Relaxed surfaces of MoSiGe (Cmcm)

Miller indices refer to the conventional cell with roughly a = 4.6 Å, b = 8.0 Å, c = 4.6 Å. A slab's termination, or an adsorbate's site, needn't be the most stable one. Unless it was free, the lattice is the bulk crystal's, which may come from another functional.

A (001) slab (4 Ge, 4 Mo and 4 Si atoms), relaxed in RPBE:
12
Lattice="4.6636 0 0 -2.3318 4.0546 0 0 0 21.5656" pbc="T T F"
Ge 2.332 3.304 7.072
Si 2.332 0.708 7.419
Mo 0 2.053 7.412
Ge 0 0.659 9.56
Si 0 3.337 9.63
Mo 2.332 2.009 9.65
Si 2.332 0.717 11.936
Mo 0 2.045 11.915
Ge 2.332 3.396 12.006
Si 0 3.347 14.147
Mo 2.332 2.002 14.154
Ge 0 0.75 14.494

A (001) slab with H added as an adsorbate (12 Ge, 1 H, 12 Mo and 12 Si atoms), relaxed in RPBE with the first 18 atoms held:
37
Lattice="-6.9953 4.0546 0 -6.9953 -4.0546 0 0 0 21.5656" pbc="T T F"
Ge -9.327 -0.75 5.822
Ge -4.664 -0.75 5.822
Ge -6.995 3.304 5.822
Mo -6.995 -2.002 6.162
Si -11.659 0.708 6.169
Si -6.995 0.708 6.169
Si -2.332 0.708 6.169
Mo -9.327 2.053 6.162
Mo -4.664 2.053 6.162
Ge -6.995 -3.396 8.31
Ge -9.327 0.659 8.31
Ge -4.664 0.659 8.31
Mo -9.327 -2.045 8.4
Mo -4.664 -2.045 8.4
Si -11.659 -0.717 8.38
Si -6.995 -0.717 8.38
Si -2.332 -0.717 8.38
Mo -6.995 2.009 8.4
Mo -9.327 2.052 10.649
Mo -7.004 -2.004 10.672
Si -11.659 0.722 10.686
Si -6.995 0.722 10.686
Si -2.332 0.704 10.669
Mo -4.655 2.05 10.672
Ge -4.666 -0.656 10.759
Ge -9.328 -0.642 10.775
Ge -6.992 3.399 10.76
Mo -4.662 -2.05 12.91
Si -11.674 -0.696 12.898
Si -6.98 -0.695 12.897
Si -2.331 -0.707 12.883
Mo -6.997 2.004 12.911
Mo -9.326 -2.03 12.958
Ge -7.002 -3.282 13.269
Ge -9.327 0.745 13.257
Ge -4.655 0.772 13.268
H -9.321 -1.833 14.703

A (001) slab with H added as an adsorbate (12 Ge, 1 H, 12 Mo and 12 Si atoms), relaxed in RPBE with the first 18 atoms held:
37
Lattice="-6.9953 4.0546 0 -6.9953 -4.0546 0 0 0 21.5656" pbc="T T F"
Ge -9.327 -0.75 5.822
Ge -4.664 -0.75 5.822
Ge -6.995 3.304 5.822
Mo -6.995 -2.002 6.162
Si -11.659 0.708 6.169
Si -6.995 0.708 6.169
Si -2.332 0.708 6.169
Mo -9.327 2.053 6.162
Mo -4.664 2.053 6.162
Ge -6.995 -3.396 8.31
Ge -9.327 0.659 8.31
Ge -4.664 0.659 8.31
Mo -9.327 -2.045 8.4
Mo -4.664 -2.045 8.4
Si -11.659 -0.717 8.38
Si -6.995 -0.717 8.38
Si -2.332 -0.717 8.38
Mo -6.995 2.009 8.4
Mo -6.987 -2.008 10.687
Ge -9.322 -0.658 10.744
Si -11.667 0.721 10.677
Si -6.987 0.716 10.673
Si -2.331 0.713 10.684
Mo -9.327 2.046 10.654
Mo -4.66 2.052 10.659
Ge -4.662 -0.651 10.777
Ge -7.001 3.389 10.754
Mo -4.687 -2.06 12.927
Mo -9.315 -2.045 12.897
Si -11.66 -0.685 12.876
Si -7.059 -0.696 12.912
Si -2.364 -0.727 12.892
Mo -7.007 1.971 12.894
Ge -9.358 0.745 13.232
Ge -7.07 -3.399 13.257
Ge -4.661 0.843 13.287
H -5.929 -1.394 14.104

A (001) slab with CO added as an adsorbate (1 C, 12 Ge, 12 Mo, 1 O and 12 Si atoms), relaxed in RPBE with the first 18 atoms held:
38
Lattice="-6.9953 4.0546 0 -6.9953 -4.0546 0 0 0 21.5656" pbc="T T F"
Ge -9.327 -0.75 5.822
Ge -4.664 -0.75 5.822
Ge -6.995 3.304 5.822
Mo -6.995 -2.002 6.162
Si -11.659 0.708 6.169
Si -6.995 0.708 6.169
Si -2.332 0.708 6.169
Mo -9.327 2.053 6.162
Mo -4.664 2.053 6.162
Ge -6.995 -3.396 8.31
Ge -9.327 0.659 8.31
Ge -4.664 0.659 8.31
Mo -9.327 -2.045 8.4
Mo -4.664 -2.045 8.4
Si -11.659 -0.717 8.38
Si -6.995 -0.717 8.38
Si -2.332 -0.717 8.38
Mo -6.995 2.009 8.4
Mo -6.995 -2.007 10.653
Si -11.655 0.715 10.688
Si -6.994 0.693 10.651
Si -2.335 0.714 10.687
Mo -9.307 2.042 10.677
Mo -4.683 2.042 10.677
Ge -9.334 -0.664 10.76
Ge -4.657 -0.665 10.759
Ge -6.995 3.412 10.763
Mo -9.34 -2.057 12.908
Mo -4.649 -2.057 12.908
Si -11.663 -0.72 12.907
Si -6.995 -0.709 12.89
Si -2.327 -0.72 12.905
Mo -6.994 1.989 12.966
Ge -9.347 0.739 13.249
Ge -4.64 0.737 13.248
Ge -6.995 -3.259 13.262
C -6.988 2.069 14.99
O -6.984 2.116 16.155
